Relaxed structures from a DFT study of Nb(CH3O)3 adsorbed on Si-terminated NbSi2(10-12)

They can include metastable forms and reference structures, such as a clean host or a free molecule. Learned potentials proposed many of the starting structures, and made any amorphous part.

A slab (C3H9Nb28O3Si60), relaxed in rev-vdW-DF2 with the first 45 atoms held:
103
Lattice="14.3393 0 0 -4.658 10.7008 0 0 0 25" pbc="T T F"
Si 10.837 1.617 6
Si 6.56 2.243 6.037
Si -0.275 5.184 6
Si 9.787 5.81 6.037
Si 2.952 8.751 6
Si -1.325 9.377 6.037
Si 13.782 0.504 6.487
Si 2.67 4.071 6.487
Si 5.897 7.638 6.487
Nb 8.364 0.541 6.881
Si 4.105 1.081 6.863
Nb 11.592 4.108 6.881
Si 7.332 4.648 6.863
Nb 0.479 7.674 6.881
Si 10.559 8.215 6.863
Nb 0.284 2.986 7.313
Nb 3.511 6.553 7.313
Nb 6.738 10.12 7.313
Nb 1.702 0.082 7.744
Nb 4.929 3.648 7.744
Nb 8.156 7.215 7.744
Si 9.119 3.031 7.763
Si -1.993 6.598 7.763
Si 1.234 10.165 7.763
Si 12.238 1.901 8.138
Si 1.126 5.468 8.138
Si 4.353 9.035 8.138
Si 6.803 2.023 8.588
Si 2.526 2.649 8.626
Si 10.03 5.59 8.588
Si 5.753 6.216 8.626
Si -1.082 9.157 8.588
Si 8.981 9.783 8.626
Si 9.748 0.911 9.076
Si -1.364 4.478 9.076
Si 1.863 8.045 9.076
Nb 4.331 0.947 9.47
Si 0.071 1.487 9.451
Nb 7.558 4.514 9.47
Si 3.298 5.054 9.451
Nb 10.785 8.081 9.47
Si 6.525 8.621 9.451
Nb 10.589 3.393 9.901
Nb -0.523 6.96 9.901
Nb 2.704 10.526 9.901
Nb 12.009 0.485 10.308
Si 5.072 3.42 10.302
Nb 0.878 4.057 10.304
Nb 4.117 7.613 10.318
Si -2.805 10.567 10.313
Si 8.334 7.03 10.368
Si 8.232 2.293 10.697
Si 11.446 5.865 10.749
Si 0.335 9.439 10.69
Si 6.022 6.003 11.098
Si 1.733 6.591 11.15
Si 12.823 3.075 11.193
Si 4.961 10.173 11.178
Si 2.728 2.45 11.259
Si 9.171 9.557 11.261
Si 5.694 1.325 11.699
Si 8.945 4.955 11.695
Si -2.155 8.474 11.661
Nb 0.31 1.399 12.037
Nb 6.718 8.492 12.038
Nb 3.606 4.95 12.072
Si 2.516 9.035 12.147
Si 10.522 1.866 12.178
Si -0.646 5.434 12.211
Nb 3.361 0.215 12.382
Nb 6.56 3.749 12.38
Nb 9.864 7.392 12.496
Nb 7.94 0.795 12.807
Nb 0.099 8.012 12.828
Si 1.219 3.83 12.94
Si 12.287 0.184 12.955
Nb 11.164 4.475 13.028
Si 4.29 7.42 12.983
Si 4.209 2.598 13.227
Si -3.616 9.833 13.162
Si 8.839 2.988 13.49
Si 6.219 6.091 13.451
Si 12.835 2.575 13.586
Si 1.83 6.286 13.57
Si -2.095 6.929 13.55
Si 4.862 9.699 13.599
Si 1.02 10.412 13.598
Nb 8.516 5.274 14.462
O 9.176 7.217 14.511
O 10.507 4.863 15.066
H 7.912 8.713 15.208
C 8.799 8.139 15.529
H 9.64 8.835 15.695
O 7.694 4.578 16.006
H 11.322 6.522 16.044
H 6.842 2.719 16.248
C 11.132 5.443 16.2
H 5.726 4.115 16.414
H 12.097 4.942 16.38
H 8.569 7.599 16.463
C 6.743 3.748 16.634
H 10.48 5.31 17.08
H 6.911 3.755 17.722

A slab (C3H9Nb28O3Si60), relaxed in rev-vdW-DF2 with the first 45 atoms held:
103
Lattice="14.3393 0 0 -4.658 10.7008 0 0 0 25" pbc="T T F"
Si 10.837 1.617 6
Si 6.56 2.243 6.037
Si -0.275 5.184 6
Si 9.787 5.81 6.037
Si 2.952 8.751 6
Si -1.325 9.377 6.037
Si 13.782 0.504 6.487
Si 2.67 4.071 6.487
Si 5.897 7.638 6.487
Nb 8.364 0.541 6.881
Si 4.105 1.081 6.863
Nb 11.592 4.108 6.881
Si 7.332 4.648 6.863
Nb 0.479 7.674 6.881
Si 10.559 8.215 6.863
Nb 0.284 2.986 7.313
Nb 3.511 6.553 7.313
Nb 6.738 10.12 7.313
Nb 1.702 0.082 7.744
Nb 4.929 3.648 7.744
Nb 8.156 7.215 7.744
Si 9.119 3.031 7.763
Si -1.993 6.598 7.763
Si 1.234 10.165 7.763
Si 12.238 1.901 8.138
Si 1.126 5.468 8.138
Si 4.353 9.035 8.138
Si 6.803 2.023 8.588
Si 2.526 2.649 8.626
Si 10.03 5.59 8.588
Si 5.753 6.216 8.626
Si -1.082 9.157 8.588
Si 8.981 9.783 8.626
Si 9.748 0.911 9.076
Si -1.364 4.478 9.076
Si 1.863 8.045 9.076
Nb 4.331 0.947 9.47
Si 0.071 1.487 9.451
Nb 7.558 4.514 9.47
Si 3.298 5.054 9.451
Nb 10.785 8.081 9.47
Si 6.525 8.621 9.451
Nb 10.589 3.393 9.901
Nb -0.523 6.96 9.901
Nb 2.704 10.526 9.901
Nb 12.008 0.523 10.343
Si 5.084 3.421 10.314
Nb 0.893 4.052 10.317
Si 8.302 6.991 10.316
Nb 4.118 7.63 10.313
Si -2.788 10.566 10.311
Si 8.222 2.3 10.712
Si 11.429 5.871 10.728
Si 0.349 9.433 10.723
Si 12.843 3.069 11.134
Si 1.723 6.611 11.149
Si 2.737 2.429 11.236
Si 9.175 9.574 11.25
Si 4.955 10.204 11.177
Si 5.951 5.999 11.253
Si 5.702 1.325 11.717
Si 8.959 4.895 11.702
Si -2.145 8.474 11.663
Nb 0.333 1.397 12.015
Nb 3.528 4.941 12.047
Si -0.719 5.439 12.041
Nb 6.759 8.509 12.057
Si 10.454 1.88 12.245
Si 2.574 9.047 12.212
Nb 3.365 0.204 12.403
Nb 6.593 3.771 12.39
Nb 9.809 7.366 12.402
Nb 7.957 0.887 12.872
Si 4.389 7.407 12.94
Nb 0.088 8.004 12.881
Si 12.277 0.246 12.976
Si 1.089 3.916 12.99
Nb 11.227 4.493 12.982
Si 4.178 2.646 13.2
Si 7.445 6.187 13.207
Si -3.663 9.788 13.183
Si 12.997 2.563 13.6
Si 8.875 3.282 13.57
Si 1.952 6.404 13.559
Si -2.3 7.048 13.649
Si 4.947 9.788 13.588
Si 1.021 10.424 13.618
Nb -0.746 5.24 14.661
O 11.592 4.757 15.106
O -0.856 2.966 15.238
H 1.136 2.316 15.404
C 0.186 2.283 15.965
H -0.108 1.234 16.115
H 11.07 2.961 16.069
C 11.096 4.048 16.244
O 0.001 5.886 16.284
H 10.073 4.407 16.438
H 1.35 7.425 16.512
H 0.301 2.787 16.933
H 11.734 4.259 17.117
C 0.623 6.842 17.106
H -0.131 7.529 17.523
H 1.15 6.337 17.931

A slab (C3H9Nb28O3Si60), relaxed in rev-vdW-DF2 with the first 45 atoms held:
103
Lattice="14.3393 0 0 -4.658 10.7008 0 0 0 25" pbc="T T F"
Si 10.837 1.617 6
Si 6.56 2.243 6.037
Si -0.275 5.184 6
Si 9.787 5.81 6.037
Si 2.952 8.751 6
Si -1.325 9.377 6.037
Si 13.782 0.504 6.487
Si 2.67 4.071 6.487
Si 5.897 7.638 6.487
Nb 8.364 0.541 6.881
Si 4.105 1.081 6.863
Nb 11.592 4.108 6.881
Si 7.332 4.648 6.863
Nb 0.479 7.674 6.881
Si 10.559 8.215 6.863
Nb 0.284 2.986 7.313
Nb 3.511 6.553 7.313
Nb 6.738 10.12 7.313
Nb 1.702 0.082 7.744
Nb 4.929 3.648 7.744
Nb 8.156 7.215 7.744
Si 9.119 3.031 7.763
Si -1.993 6.598 7.763
Si 1.234 10.165 7.763
Si 12.238 1.901 8.138
Si 1.126 5.468 8.138
Si 4.353 9.035 8.138
Si 6.803 2.023 8.588
Si 2.526 2.649 8.626
Si 10.03 5.59 8.588
Si 5.753 6.216 8.626
Si -1.082 9.157 8.588
Si 8.981 9.783 8.626
Si 9.748 0.911 9.076
Si -1.364 4.478 9.076
Si 1.863 8.045 9.076
Nb 4.331 0.947 9.47
Si 0.071 1.487 9.451
Nb 7.558 4.514 9.47
Si 3.298 5.054 9.451
Nb 10.785 8.081 9.47
Si 6.525 8.621 9.451
Nb 10.589 3.393 9.901
Nb -0.523 6.96 9.901
Nb 2.704 10.526 9.901
Nb 12.001 0.499 10.312
Si 5.096 3.429 10.316
Si 8.323 7.001 10.329
Si -2.829 10.549 10.326
Nb 0.908 4.107 10.43
Nb 4.113 7.631 10.405
Si 8.213 2.324 10.714
Si 11.4 5.873 10.693
Si 0.293 9.435 10.732
Si 2.819 2.406 11.077
Si 6.068 6.002 11.06
Si 12.86 3.088 11.214
Si 9.183 9.552 11.241
Si 4.987 10.258 11.174
Si 1.728 6.68 11.262
Si 5.738 1.358 11.631
Si 8.921 4.883 11.679
Si -2.167 8.476 11.713
Nb 0.281 1.311 12.032
Nb 3.548 4.887 11.991
Nb 6.767 8.51 12.039
Si -0.854 5.484 12.111
Si 10.463 1.884 12.232
Si 2.422 9.182 12.159
Nb 3.3 0.246 12.445
Nb 6.524 3.838 12.441
Nb 9.806 7.324 12.415
Nb 7.948 0.913 12.824
Nb 11.143 4.464 12.862
Si 12.284 0.163 12.969
Nb 0.077 8.05 12.976
Si 5.193 6.637 13.136
Si 1.186 5.121 13.235
Si -3.729 9.712 13.239
Si 4.322 2.614 13.331
Si 1.928 2.876 13.268
Si 7.573 6.166 13.357
Si 4.558 9.217 13.41
Si 12.7 2.516 13.572
Si 8.879 3.288 13.581
Si -2.248 6.888 13.63
Si 0.932 10.68 13.627
Nb 2.73 7.065 13.912
O 1.035 8.002 14.861
O 4.089 8.66 14.998
O 3.056 6.122 15.561
H 2.805 10.047 15.917
H 1.839 4.54 16.136
H 0.034 6.611 16.056
C 0.465 7.626 16.114
C 3.725 9.478 16.123
H 3.61 4.246 16.197
C 2.819 5.001 16.365
H -0.332 8.34 16.37
H 4.546 10.173 16.352
H 1.246 7.645 16.89
H 3.565 8.803 16.975
H 2.834 5.291 17.43

A slab (C3H9Nb28O3Si60), relaxed in rev-vdW-DF2 with the first 45 atoms held:
103
Lattice="14.3393 0 0 -4.658 10.7008 0 0 0 25" pbc="T T F"
Si 10.837 1.617 6
Si 6.56 2.243 6.037
Si -0.275 5.184 6
Si 9.787 5.81 6.037
Si 2.952 8.751 6
Si -1.325 9.377 6.037
Si 13.782 0.504 6.487
Si 2.67 4.071 6.487
Si 5.897 7.638 6.487
Nb 8.364 0.541 6.881
Si 4.105 1.081 6.863
Nb 11.592 4.108 6.881
Si 7.332 4.648 6.863
Nb 0.479 7.674 6.881
Si 10.559 8.215 6.863
Nb 0.284 2.986 7.313
Nb 3.511 6.553 7.313
Nb 6.738 10.12 7.313
Nb 1.702 0.082 7.744
Nb 4.929 3.648 7.744
Nb 8.156 7.215 7.744
Si 9.119 3.031 7.763
Si -1.993 6.598 7.763
Si 1.234 10.165 7.763
Si 12.238 1.901 8.138
Si 1.126 5.468 8.138
Si 4.353 9.035 8.138
Si 6.803 2.023 8.588
Si 2.526 2.649 8.626
Si 10.03 5.59 8.588
Si 5.753 6.216 8.626
Si -1.082 9.157 8.588
Si 8.981 9.783 8.626
Si 9.748 0.911 9.076
Si -1.364 4.478 9.076
Si 1.863 8.045 9.076
Nb 4.331 0.947 9.47
Si 0.071 1.487 9.451
Nb 7.558 4.514 9.47
Si 3.298 5.054 9.451
Nb 10.785 8.081 9.47
Si 6.525 8.621 9.451
Nb 10.589 3.393 9.901
Nb -0.523 6.96 9.901
Nb 2.704 10.526 9.901
Nb 12.011 0.471 10.288
Si 5.071 3.418 10.315
Nb 0.887 4.062 10.317
Si 8.318 6.993 10.311
Nb 4.121 7.648 10.338
Si -2.793 10.556 10.317
Si 8.194 2.291 10.722
Si 11.446 5.872 10.73
Si 0.337 9.437 10.717
Si 12.846 3.046 11.159
Si 1.723 6.635 11.174
Si 9.193 9.554 11.225
Si 4.954 10.183 11.154
Si 2.726 2.433 11.257
Si 5.949 6.02 11.251
Si 5.705 1.325 11.721
Si 8.942 4.891 11.704
Si -2.19 8.461 11.716
Nb 0.314 1.371 12.031
Si 10.406 1.839 12.003
Nb 3.539 4.955 12.05
Nb 6.782 8.538 12.039
Si -0.677 5.471 12.201
Si 2.554 9.032 12.227
Nb 3.359 0.201 12.409
Nb 6.537 3.802 12.419
Nb 9.799 7.334 12.399
Si 12.267 0.296 12.926
Nb 8.014 0.855 12.875
Si 1.151 3.852 12.938
Nb 11.186 4.394 12.894
Nb 0.06 8.015 12.864
Si 4.378 7.445 12.981
Si 4.186 2.639 13.217
Si 7.39 6.24 13.21
Si -3.727 9.777 13.203
Si 12.963 2.635 13.577
Si 8.673 3.228 13.601
Si 1.764 6.254 13.585
Si -2.218 6.863 13.616
Si 1.045 10.428 13.621
Si 5.101 9.838 13.675
Nb 10.651 1.705 14.638
O 9.93 3.896 14.727
O 5.721 10.262 15.285
H 7.627 9.395 15.431
H 9.202 5.556 15.737
C 9.752 4.636 15.973
C 6.714 9.528 16.036
H 6.299 8.544 16.297
O 11.254 1.97 16.449
H 10.751 4.871 16.36
H 9.194 4.009 16.681
H 12.934 3.12 16.848
H 6.936 10.101 16.944
C 12.287 2.358 17.321
H 12.916 1.49 17.588
H 11.859 2.776 18.247

A slab (C3H9Nb28O3Si60), relaxed in rev-vdW-DF2 with the first 45 atoms held:
103
Lattice="14.3393 0 0 -4.658 10.7008 0 0 0 25" pbc="T T F"
Si 10.837 1.617 6
Si 6.56 2.243 6.037
Si -0.275 5.184 6
Si 9.787 5.81 6.037
Si 2.952 8.751 6
Si -1.325 9.377 6.037
Si 13.782 0.504 6.487
Si 2.67 4.071 6.487
Si 5.897 7.638 6.487
Nb 8.364 0.541 6.881
Si 4.105 1.081 6.863
Nb 11.592 4.108 6.881
Si 7.332 4.648 6.863
Nb 0.479 7.674 6.881
Si 10.559 8.215 6.863
Nb 0.284 2.986 7.313
Nb 3.511 6.553 7.313
Nb 6.738 10.12 7.313
Nb 1.702 0.082 7.744
Nb 4.929 3.648 7.744
Nb 8.156 7.215 7.744
Si 9.119 3.031 7.763
Si -1.993 6.598 7.763
Si 1.234 10.165 7.763
Si 12.238 1.901 8.138
Si 1.126 5.468 8.138
Si 4.353 9.035 8.138
Si 6.803 2.023 8.588
Si 2.526 2.649 8.626
Si 10.03 5.59 8.588
Si 5.753 6.216 8.626
Si -1.082 9.157 8.588
Si 8.981 9.783 8.626
Si 9.748 0.911 9.076
Si -1.364 4.478 9.076
Si 1.863 8.045 9.076
Nb 4.331 0.947 9.47
Si 0.071 1.487 9.451
Nb 7.558 4.514 9.47
Si 3.298 5.054 9.451
Nb 10.785 8.081 9.47
Si 6.525 8.621 9.451
Nb 10.589 3.393 9.901
Nb -0.523 6.96 9.901
Nb 2.704 10.526 9.901
Nb 11.993 0.498 10.322
Si 5.093 3.428 10.318
Si 8.314 6.983 10.309
Nb 4.119 7.611 10.31
Si -2.823 10.549 10.308
Nb 0.902 4.078 10.396
Si 8.22 2.306 10.745
Si 11.433 5.874 10.712
Si 0.324 9.43 10.708
Si 2.79 2.41 11.133
Si 12.85 3.093 11.21
Si 5.971 5.986 11.225
Si 1.751 6.675 11.171
Si 9.179 9.561 11.234
Si 4.952 10.196 11.155
Si 5.746 1.324 11.685
Si 8.932 4.902 11.701
Si -2.181 8.465 11.711
Nb 3.57 4.956 12.034
Nb 6.77 8.493 12.01
Si 2.54 9.007 12.04
Nb 0.295 1.373 12.058
Si 10.452 1.914 12.233
Si -0.709 5.473 12.195
Nb 3.319 0.22 12.387
Nb 6.574 3.771 12.414
Nb 9.8 7.344 12.398
Si 12.252 0.241 12.944
Nb 11.174 4.465 12.889
Nb 0.087 8.042 12.888
Nb 7.963 0.857 12.998
Si 4.361 7.399 12.99
Si 1.562 3.441 13.093
Si 4.155 2.649 13.225
Si 7.395 6.205 13.204
Si -3.711 9.759 13.208
Si 1.462 5.788 13.383
Si 5.149 9.728 13.53
Si 12.747 2.585 13.599
Si 8.897 3.35 13.606
Si -2.233 6.874 13.597
Si 0.814 10.446 13.602
O 1.392 7.141 14.648
Nb 2.816 9.13 14.628
O 7.84 0.447 15.168
H 0.05 6.034 15.822
H 9.816 0.517 15.87
C 0.827 6.801 15.954
C 8.792 0.83 16.157
H 8.775 1.927 16.255
O 3.458 8.429 16.304
H 0.38 7.71 16.378
H 1.637 6.436 16.598
H 5.09 7.191 16.583
H 8.53 0.365 17.12
C 4.575 8.038 17.068
H 5.294 8.869 17.174
H 4.246 7.725 18.073
